Relaxed structures from a DFT study of NH3 adsorbed on N-terminated ε-TaN(10-11)

They can include metastable forms and reference structures, such as a clean host or a free molecule. Learned potentials proposed many of the starting structures, and made any amorphous part.

A slab (H3N49Ta48), relaxed in rev-vdW-DF2 with the first 56 atoms held:
100
Lattice="10.7408 0 0 0 10.4199 0 0 0 25" pbc="T T F"
N 3.712 1.023 6
N 9.083 3.628 6
N 3.712 6.233 6
N 9.083 8.838 6
Ta 5.541 0 6.553
Ta 0.17 2.605 6.553
Ta 5.541 5.21 6.553
Ta 0.17 7.815 6.553
Ta 2.224 0 6.961
N 7.594 0.559 6.961
Ta 7.594 2.605 6.961
N 2.224 3.164 6.961
Ta 2.224 5.21 6.961
N 7.594 5.769 6.961
Ta 7.594 7.815 6.961
N 2.224 8.374 6.961
Ta 9.648 0 7.369
Ta 4.277 2.605 7.369
Ta 9.648 5.21 7.369
Ta 4.277 7.815 7.369
N 0.735 1.023 7.922
N 6.106 3.628 7.922
N 0.735 6.233 7.922
N 6.106 8.838 7.922
N 5.292 1.023 8.447
N 10.662 3.628 8.447
N 5.292 6.233 8.447
N 10.662 8.838 8.447
Ta 7.12 0 9
Ta 1.75 2.605 9
Ta 7.12 5.21 9
Ta 1.75 7.815 9
Ta 3.803 0 9.408
N 9.174 0.559 9.408
Ta 9.174 2.605 9.408
N 3.803 3.164 9.408
Ta 3.803 5.21 9.408
N 9.174 5.769 9.408
Ta 9.174 7.815 9.408
N 3.803 8.374 9.408
Ta 0.486 0 9.816
Ta 5.857 2.605 9.816
Ta 0.486 5.21 9.816
Ta 5.857 7.815 9.816
N 2.315 1.023 10.369
N 7.685 3.628 10.369
N 2.315 6.233 10.369
N 7.685 8.838 10.369
N 6.872 1.023 10.894
N 1.501 3.628 10.894
N 6.872 6.233 10.894
N 1.501 8.838 10.894
Ta 8.7 0 11.447
Ta 3.33 2.605 11.447
Ta 8.7 5.21 11.447
Ta 3.33 7.815 11.447
Ta 0.019 2.591 11.85
Ta 5.384 10.41 11.846
N 0.012 0.551 11.858
N 5.378 3.154 11.855
Ta 5.391 5.195 11.852
N 0.007 5.764 11.857
Ta 0.015 7.804 11.851
N 5.385 8.371 11.859
Ta 7.436 2.6 12.264
Ta 2.066 5.208 12.269
Ta 7.446 7.816 12.268
Ta 2.066 10.416 12.266
N 3.899 1.022 12.794
N 9.274 3.625 12.794
N 3.907 6.232 12.797
N 9.274 8.844 12.794
N 8.414 1.002 13.33
N 3.041 3.607 13.34
N 3.042 8.812 13.337
N 8.413 6.211 13.353
Ta 10.349 0.009 13.932
Ta 4.972 2.626 13.934
Ta 10.346 5.228 13.934
Ta 4.983 7.845 13.933
Ta 6.856 0.016 14.26
N 1.63 0.589 14.319
Ta 1.492 2.599 14.27
N 7.004 3.177 14.323
Ta 6.862 5.185 14.255
N 1.636 5.797 14.326
Ta 1.489 7.806 14.265
N 6.989 8.436 14.284
Ta 3.727 0.028 14.595
Ta 9.102 2.63 14.593
Ta 3.741 5.242 14.594
Ta 9.083 7.828 14.659
N 5.364 0.986 15.162
N 0.003 3.584 15.162
N 5.395 6.195 15.164
N 0.01 8.791 15.156
H 7.361 7.375 16.818
N 8.344 7.679 16.81
H 8.396 8.604 17.251
H 8.89 7.021 17.373

A slab (H3N49Ta48), relaxed in rev-vdW-DF2 with the first 56 atoms held:
100
Lattice="10.7408 0 0 0 10.4199 0 0 0 25" pbc="T T F"
N 3.712 1.023 6
N 9.083 3.628 6
N 3.712 6.233 6
N 9.083 8.838 6
Ta 5.541 0 6.553
Ta 0.17 2.605 6.553
Ta 5.541 5.21 6.553
Ta 0.17 7.815 6.553
Ta 2.224 0 6.961
N 7.594 0.559 6.961
Ta 7.594 2.605 6.961
N 2.224 3.164 6.961
Ta 2.224 5.21 6.961
N 7.594 5.769 6.961
Ta 7.594 7.815 6.961
N 2.224 8.374 6.961
Ta 9.648 0 7.369
Ta 4.277 2.605 7.369
Ta 9.648 5.21 7.369
Ta 4.277 7.815 7.369
N 0.735 1.023 7.922
N 6.106 3.628 7.922
N 0.735 6.233 7.922
N 6.106 8.838 7.922
N 5.292 1.023 8.447
N 10.662 3.628 8.447
N 5.292 6.233 8.447
N 10.662 8.838 8.447
Ta 7.12 0 9
Ta 1.75 2.605 9
Ta 7.12 5.21 9
Ta 1.75 7.815 9
Ta 3.803 0 9.408
N 9.174 0.559 9.408
Ta 9.174 2.605 9.408
N 3.803 3.164 9.408
Ta 3.803 5.21 9.408
N 9.174 5.769 9.408
Ta 9.174 7.815 9.408
N 3.803 8.374 9.408
Ta 0.486 0 9.816
Ta 5.857 2.605 9.816
Ta 0.486 5.21 9.816
Ta 5.857 7.815 9.816
N 2.315 1.023 10.369
N 7.685 3.628 10.369
N 2.315 6.233 10.369
N 7.685 8.838 10.369
N 6.872 1.023 10.894
N 1.501 3.628 10.894
N 6.872 6.233 10.894
N 1.501 8.838 10.894
Ta 8.7 0 11.447
Ta 3.33 2.605 11.447
Ta 8.7 5.21 11.447
Ta 3.33 7.815 11.447
Ta 0.014 2.595 11.846
Ta 5.389 5.196 11.85
N 0.015 0.556 11.859
N 5.382 3.156 11.858
N 0.008 5.759 11.855
Ta 0.021 7.8 11.852
N 5.378 8.369 11.857
Ta 5.386 10.409 11.851
Ta 2.076 0.002 12.268
Ta 7.436 2.601 12.266
Ta 2.066 5.205 12.264
Ta 7.436 7.813 12.269
N 3.903 1.029 12.794
N 9.27 3.627 12.794
N 3.904 6.23 12.794
N 9.277 8.837 12.797
N 8.412 0.997 13.337
N 3.044 3.607 13.33
N 8.412 6.212 13.34
N 3.043 8.816 13.353
Ta 10.353 0.03 13.933
Ta 4.979 2.614 13.932
Ta 10.342 5.231 13.934
Ta 4.976 7.833 13.934
N 1.619 0.621 14.284
Ta 1.485 2.621 14.26
N 7 3.194 14.319
Ta 6.862 5.204 14.27
N 1.633 5.781 14.322
Ta 1.492 7.789 14.255
N 7.006 8.402 14.326
Ta 6.859 10.41 14.265
Ta 9.097 2.633 14.595
Ta 3.731 5.235 14.593
Ta 9.112 7.847 14.594
Ta 3.713 0.013 14.659
N 5.38 0.976 15.156
N 10.734 3.591 15.162
N 5.374 6.189 15.162
N 0.025 8.8 15.164
H 1.982 9.984 16.808
N 2.969 10.274 16.809
H 3.031 0.774 17.259
H 3.504 9.604 17.367
